Relaxed crystal structures

Cu8GeS6 (Pmn21), relaxed in r2SCAN:
{"group": "Pmn2_1", "cell": {"a": 7.046, "b": 6.922, "c": 9.706}, "sites": [["Cu", "2a", 0, 0.104, 0], ["Cu", "2a", 0, 0.2274, 0.4472], ["Cu", "4b", 0.2079, 0.616, 0.8287], ["Cu", "4b", 0.2207, 0.661, 0.1165], ["Cu", "4b", 0.2082, 0.0252, 0.2275], ["Ge", "2a", 0, 0.7489, 0.4788], ["S", "2a", 0, 0.2777, 0.2184], ["S", "2a", 0, 0.503, 0.6243], ["S", "2a", 0, 0.7716, 0.9751], ["S", "2a", 0, 1.0011, 0.6146], ["S", "4b", 0.2386, 0.2552, 0.8571]]}

Cd4GeS6 (Cc), relaxed in r2SCAN:
{"group": "Cc", "cell": {"a": 12.459, "b": 7.164, "c": 12.499, "beta": 110.15}, "sites": [["Cd", "4a", 0, 0.0802, 0], ["Cd", "4a", 0.1338, 0.3006, 0.3445], ["Cd", "4a", 0.3177, 0.3871, 0.6914], ["Cd", "4a", 0.3448, 0.1062, 0.0028], ["Ge", "4a", 0.0681, 0.2287, 0.7541], ["S", "4a", 0.114, 0.4797, 0.6753], ["S", "4a", 0.1414, 0.0203, 0.204], ["S", "4a", 0.1432, 0.2726, 0.94], ["S", "4a", 0.3228, 0.2454, 0.5065], ["S", "4a", 0.3807, 0.2636, 0.1991], ["S", "4a", 0.4496, 0.2756, 0.8856]]}

Cd5Te4S (R3m), relaxed in r2SCAN:
{"group": "R3m", "cell": {"a": 4.541, "c": 55.65}, "sites": [["Cd", "3a", 0, 0, 0], ["Cd", "3a", 0, 0, 0.195], ["Cd", "3a", 0, 0, 0.3901], ["Cd", "3a", 0, 0, 0.5975], ["Cd", "3a", 0, 0, 0.7926], ["Te", "3a", 0, 0, 0.1442], ["Te", "3a", 0, 0, 0.5467], ["Te", "3a", 0, 0, 0.7418], ["Te", "3a", 0, 0, 0.949], ["S", "3a", 0, 0, 0.3444]]}
